Relaxed structures from a DFT study of CH4 adsorbed on Pt(111)

They can include metastable forms and reference structures, such as a clean host or a free molecule. Learned potentials proposed many of the starting structures, and made any amorphous part.

A slab (CH4Pt76), relaxed in rev-vdW-DF2 with the first 38 atoms held:
81
Lattice="12.1874 0 0 -6.0937 10.5546 0 0 0 25" pbc="T T F"
Pt 0 0 6
Pt 4.811 0.555 6
Pt 9.622 1.111 6
Pt 2.245 1.667 6
Pt 7.056 2.222 6
Pt -0.321 2.777 6
Pt 4.49 3.333 6
Pt 9.301 3.889 6
Pt 1.924 4.444 6
Pt 6.735 5 6
Pt -0.641 5.555 6
Pt 4.169 6.111 6
Pt -3.207 6.666 6
Pt 1.604 7.222 6
Pt 6.414 7.777 6
Pt -0.962 8.333 6
Pt 3.849 8.888 6
Pt -3.528 9.444 6
Pt 1.283 9.999 6
Pt 3.207 0.37 8.283
Pt 8.018 0.926 8.283
Pt 0.641 1.481 8.283
Pt 5.452 2.037 8.283
Pt 10.263 2.592 8.283
Pt 2.886 3.148 8.283
Pt 7.697 3.703 8.283
Pt 0.321 4.259 8.283
Pt 5.132 4.814 8.283
Pt -2.245 5.37 8.283
Pt 2.566 5.925 8.283
Pt 7.377 6.481 8.283
Pt 0 7.036 8.283
Pt 4.811 7.592 8.283
Pt -2.566 8.147 8.283
Pt 2.245 8.703 8.283
Pt -5.132 9.258 8.283
Pt -0.321 9.814 8.283
Pt 4.49 10.369 8.283
Pt 1.607 0.183 10.542
Pt 6.419 0.739 10.543
Pt 11.229 1.294 10.543
Pt 3.852 1.85 10.542
Pt 8.664 2.405 10.543
Pt 1.286 2.962 10.542
Pt 6.098 3.516 10.543
Pt -1.28 4.072 10.543
Pt 3.531 4.628 10.543
Pt 8.342 5.182 10.543
Pt 0.965 5.739 10.543
Pt 5.776 6.293 10.544
Pt -1.601 6.849 10.543
Pt 3.211 7.405 10.543
Pt -4.166 7.959 10.542
Pt 0.645 8.516 10.543
Pt 5.456 9.071 10.543
Pt -1.921 9.626 10.542
Pt 2.891 10.182 10.543
Pt 0.009 0.008 12.837
Pt 4.822 0.564 12.834
Pt 9.631 1.119 12.837
Pt 2.252 1.675 12.834
Pt 7.066 2.231 12.837
Pt -0.312 2.786 12.838
Pt 4.5 3.342 12.836
Pt 9.31 3.897 12.837
Pt 1.934 4.452 12.838
Pt 6.745 5.008 12.837
Pt -0.632 5.563 12.837
Pt 4.179 6.119 12.837
Pt -3.198 6.674 12.838
Pt 1.613 7.229 12.838
Pt 6.423 7.785 12.838
Pt -0.952 8.339 12.836
Pt 3.858 8.896 12.837
Pt -3.52 9.45 12.834
Pt 1.293 10.006 12.838
H 4.677 0.549 15.658
H 3.074 1.274 16.003
H -2.822 10.047 16.01
C 3.754 0.449 16.25
H 4.005 0.481 17.317

A slab (CH4Pt76), relaxed in rev-vdW-DF2 with the first 38 atoms held:
81
Lattice="12.1874 0 0 -6.0937 10.5546 0 0 0 25" pbc="T T F"
Pt 0 0 6
Pt 4.811 0.555 6
Pt 9.622 1.111 6
Pt 2.245 1.667 6
Pt 7.056 2.222 6
Pt -0.321 2.777 6
Pt 4.49 3.333 6
Pt 9.301 3.889 6
Pt 1.924 4.444 6
Pt 6.735 5 6
Pt -0.641 5.555 6
Pt 4.169 6.111 6
Pt -3.207 6.666 6
Pt 1.604 7.222 6
Pt 6.414 7.777 6
Pt -0.962 8.333 6
Pt 3.849 8.888 6
Pt -3.528 9.444 6
Pt 1.283 9.999 6
Pt 3.207 0.37 8.283
Pt 8.018 0.926 8.283
Pt 0.641 1.481 8.283
Pt 5.452 2.037 8.283
Pt 10.263 2.592 8.283
Pt 2.886 3.148 8.283
Pt 7.697 3.703 8.283
Pt 0.321 4.259 8.283
Pt 5.132 4.814 8.283
Pt -2.245 5.37 8.283
Pt 2.566 5.925 8.283
Pt 7.377 6.481 8.283
Pt 0 7.036 8.283
Pt 4.811 7.592 8.283
Pt -2.566 8.147 8.283
Pt 2.245 8.703 8.283
Pt -5.132 9.258 8.283
Pt -0.321 9.814 8.283
Pt 4.49 10.369 8.283
Pt 1.606 0.183 10.542
Pt 6.419 0.738 10.543
Pt 11.228 1.294 10.543
Pt 3.852 1.849 10.542
Pt 8.663 2.405 10.543
Pt 1.285 2.961 10.543
Pt 6.097 3.515 10.543
Pt -1.28 4.072 10.543
Pt 3.531 4.627 10.543
Pt 8.342 5.182 10.543
Pt 0.965 5.738 10.543
Pt 5.776 6.292 10.543
Pt -1.601 6.849 10.543
Pt 3.21 7.404 10.543
Pt -4.167 7.959 10.543
Pt 0.645 8.515 10.543
Pt 5.455 9.07 10.543
Pt -1.921 9.626 10.542
Pt 2.89 10.182 10.543
Pt 0.007 0.007 12.836
Pt 4.821 0.564 12.834
Pt 9.63 1.119 12.837
Pt 2.253 1.675 12.833
Pt 7.065 2.23 12.838
Pt -0.313 2.785 12.838
Pt 4.499 3.341 12.837
Pt 9.309 3.896 12.837
Pt 1.933 4.452 12.838
Pt 6.744 5.007 12.837
Pt -0.633 5.562 12.837
Pt 4.178 6.118 12.837
Pt -3.199 6.673 12.838
Pt 1.612 7.229 12.837
Pt 6.422 7.784 12.838
Pt -0.953 8.339 12.836
Pt 3.857 8.895 12.837
Pt -3.52 9.449 12.833
Pt 1.292 10.006 12.838
H -3.412 9.778 15.786
H 2.464 0.997 15.929
H 4.111 0.291 15.952
C 3.067 0.139 16.256
H 3.01 0.042 17.347

A slab (CH4Pt76), relaxed in rev-vdW-DF2 with the first 38 atoms held:
81
Lattice="12.1874 0 0 -6.0937 10.5546 0 0 0 25" pbc="T T F"
Pt 0 0 6
Pt 4.811 0.555 6
Pt 9.622 1.111 6
Pt 2.245 1.667 6
Pt 7.056 2.222 6
Pt -0.321 2.777 6
Pt 4.49 3.333 6
Pt 9.301 3.889 6
Pt 1.924 4.444 6
Pt 6.735 5 6
Pt -0.641 5.555 6
Pt 4.169 6.111 6
Pt -3.207 6.666 6
Pt 1.604 7.222 6
Pt 6.414 7.777 6
Pt -0.962 8.333 6
Pt 3.849 8.888 6
Pt -3.528 9.444 6
Pt 1.283 9.999 6
Pt 3.207 0.37 8.283
Pt 8.018 0.926 8.283
Pt 0.641 1.481 8.283
Pt 5.452 2.037 8.283
Pt 10.263 2.592 8.283
Pt 2.886 3.148 8.283
Pt 7.697 3.703 8.283
Pt 0.321 4.259 8.283
Pt 5.132 4.814 8.283
Pt -2.245 5.37 8.283
Pt 2.566 5.925 8.283
Pt 7.377 6.481 8.283
Pt 0 7.036 8.283
Pt 4.811 7.592 8.283
Pt -2.566 8.147 8.283
Pt 2.245 8.703 8.283
Pt -5.132 9.258 8.283
Pt -0.321 9.814 8.283
Pt 4.49 10.369 8.283
Pt 1.606 0.182 10.543
Pt 6.419 0.739 10.543
Pt 11.229 1.294 10.544
Pt 3.852 1.849 10.541
Pt 8.664 2.405 10.543
Pt 1.286 2.961 10.543
Pt 6.098 3.516 10.543
Pt -1.28 4.072 10.543
Pt 3.53 4.628 10.543
Pt 8.342 5.182 10.543
Pt 0.965 5.739 10.543
Pt 5.776 6.293 10.544
Pt -1.601 6.849 10.543
Pt 3.21 7.405 10.543
Pt -4.167 7.959 10.543
Pt 0.644 8.516 10.544
Pt 5.455 9.07 10.543
Pt -1.922 9.626 10.543
Pt 2.89 10.182 10.543
Pt 0.008 0.007 12.838
Pt 4.821 0.561 12.833
Pt 9.63 1.119 12.837
Pt 2.252 1.674 12.833
Pt 7.065 2.23 12.837
Pt -0.313 2.786 12.838
Pt 4.5 3.343 12.833
Pt 9.309 3.896 12.837
Pt 1.933 4.452 12.837
Pt 6.744 5.008 12.838
Pt -0.633 5.563 12.837
Pt 4.178 6.119 12.838
Pt -3.199 6.674 12.837
Pt 1.612 7.229 12.838
Pt 6.423 7.785 12.837
Pt -0.953 8.34 12.838
Pt 3.857 8.896 12.837
Pt -3.519 9.451 12.837
Pt 1.292 10.007 12.838
H 4.433 1.001 15.891
H 2.789 1.714 15.856
H 4.228 2.781 15.904
C 3.807 1.828 16.252
H 3.779 1.817 17.349

A slab (CH4Pt76), relaxed in rev-vdW-DF2 with the first 38 atoms held:
81
Lattice="12.1874 0 0 -6.0937 10.5546 0 0 0 25" pbc="T T F"
Pt 0 0 6
Pt 4.811 0.555 6
Pt 9.622 1.111 6
Pt 2.245 1.667 6
Pt 7.056 2.222 6
Pt -0.321 2.777 6
Pt 4.49 3.333 6
Pt 9.301 3.889 6
Pt 1.924 4.444 6
Pt 6.735 5 6
Pt -0.641 5.555 6
Pt 4.169 6.111 6
Pt -3.207 6.666 6
Pt 1.604 7.222 6
Pt 6.414 7.777 6
Pt -0.962 8.333 6
Pt 3.849 8.888 6
Pt -3.528 9.444 6
Pt 1.283 9.999 6
Pt 3.207 0.37 8.283
Pt 8.018 0.926 8.283
Pt 0.641 1.481 8.283
Pt 5.452 2.037 8.283
Pt 10.263 2.592 8.283
Pt 2.886 3.148 8.283
Pt 7.697 3.703 8.283
Pt 0.321 4.259 8.283
Pt 5.132 4.814 8.283
Pt -2.245 5.37 8.283
Pt 2.566 5.925 8.283
Pt 7.377 6.481 8.283
Pt 0 7.036 8.283
Pt 4.811 7.592 8.283
Pt -2.566 8.147 8.283
Pt 2.245 8.703 8.283
Pt -5.132 9.258 8.283
Pt -0.321 9.814 8.283
Pt 4.49 10.369 8.283
Pt 1.608 0.183 10.543
Pt 6.418 0.739 10.543
Pt 11.228 1.295 10.543
Pt 3.852 1.849 10.543
Pt 8.662 2.406 10.543
Pt 1.286 2.96 10.544
Pt 6.097 3.516 10.543
Pt -1.28 4.072 10.543
Pt 3.531 4.626 10.543
Pt 8.342 5.183 10.544
Pt 0.965 5.738 10.543
Pt 5.776 6.293 10.543
Pt -1.6 6.849 10.543
Pt 3.21 7.403 10.543
Pt -4.165 7.96 10.543
Pt 0.645 8.515 10.544
Pt 5.455 9.071 10.541
Pt -1.92 9.627 10.543
Pt 2.889 10.183 10.543
Pt 0.009 0.01 12.833
Pt 4.819 0.563 12.837
Pt 9.63 1.119 12.837
Pt 2.254 1.675 12.838
Pt 7.064 2.23 12.837
Pt -0.312 2.787 12.838
Pt 4.499 3.341 12.837
Pt 9.31 3.896 12.837
Pt 1.933 4.452 12.837
Pt 6.744 5.006 12.838
Pt -0.633 5.563 12.837
Pt 4.178 6.118 12.837
Pt -3.198 6.673 12.838
Pt 1.612 7.229 12.838
Pt 6.424 7.783 12.833
Pt -0.954 8.341 12.837
Pt 3.855 8.896 12.833
Pt -3.519 9.451 12.837
Pt 1.291 10.007 12.838
H 5.851 10.152 15.83
H 6.063 8.375 15.939
H 4.416 9.08 15.88
C 5.439 9.224 16.251
H 5.428 9.291 17.346

A slab (CH4Pt76), relaxed in rev-vdW-DF2 with the first 38 atoms held:
81
Lattice="12.1874 0 0 -6.0937 10.5546 0 0 0 25" pbc="T T F"
Pt 0 0 6
Pt 4.811 0.555 6
Pt 9.622 1.111 6
Pt 2.245 1.667 6
Pt 7.056 2.222 6
Pt -0.321 2.777 6
Pt 4.49 3.333 6
Pt 9.301 3.889 6
Pt 1.924 4.444 6
Pt 6.735 5 6
Pt -0.641 5.555 6
Pt 4.169 6.111 6
Pt -3.207 6.666 6
Pt 1.604 7.222 6
Pt 6.414 7.777 6
Pt -0.962 8.333 6
Pt 3.849 8.888 6
Pt -3.528 9.444 6
Pt 1.283 9.999 6
Pt 3.207 0.37 8.283
Pt 8.018 0.926 8.283
Pt 0.641 1.481 8.283
Pt 5.452 2.037 8.283
Pt 10.263 2.592 8.283
Pt 2.886 3.148 8.283
Pt 7.697 3.703 8.283
Pt 0.321 4.259 8.283
Pt 5.132 4.814 8.283
Pt -2.245 5.37 8.283
Pt 2.566 5.925 8.283
Pt 7.377 6.481 8.283
Pt 0 7.036 8.283
Pt 4.811 7.592 8.283
Pt -2.566 8.147 8.283
Pt 2.245 8.703 8.283
Pt -5.132 9.258 8.283
Pt -0.321 9.814 8.283
Pt 4.49 10.369 8.283
Pt 1.607 0.183 10.543
Pt 6.418 0.738 10.543
Pt 11.228 1.294 10.543
Pt 3.852 1.849 10.543
Pt 8.662 2.405 10.543
Pt 1.286 2.96 10.543
Pt 6.097 3.515 10.543
Pt -1.279 4.071 10.543
Pt 3.531 4.625 10.543
Pt 8.343 5.182 10.543
Pt 0.966 5.737 10.543
Pt 5.777 6.293 10.542
Pt -1.599 6.849 10.543
Pt 3.21 7.404 10.542
Pt -4.165 7.96 10.543
Pt 0.645 8.515 10.543
Pt 5.456 9.071 10.542
Pt -1.92 9.626 10.543
Pt 2.889 10.183 10.543
Pt 0.009 0.008 12.836
Pt 4.82 0.563 12.837
Pt 9.63 1.119 12.838
Pt 2.254 1.674 12.837
Pt 7.065 2.229 12.837
Pt -0.312 2.785 12.837
Pt 4.5 3.34 12.838
Pt 9.31 3.896 12.838
Pt 1.933 4.451 12.838
Pt 6.745 5.006 12.836
Pt -0.632 5.562 12.837
Pt 4.177 6.116 12.833
Pt -3.197 6.673 12.838
Pt 1.612 7.229 12.837
Pt 6.425 7.785 12.834
Pt -0.953 8.34 12.838
Pt 3.856 8.896 12.834
Pt -3.518 9.452 12.838
Pt 1.291 10.007 12.838
H 6.089 7.675 15.772
H 4.65 6.619 15.935
H 4.46 8.401 15.956
C 5.107 7.565 16.254
H 5.233 7.565 17.343
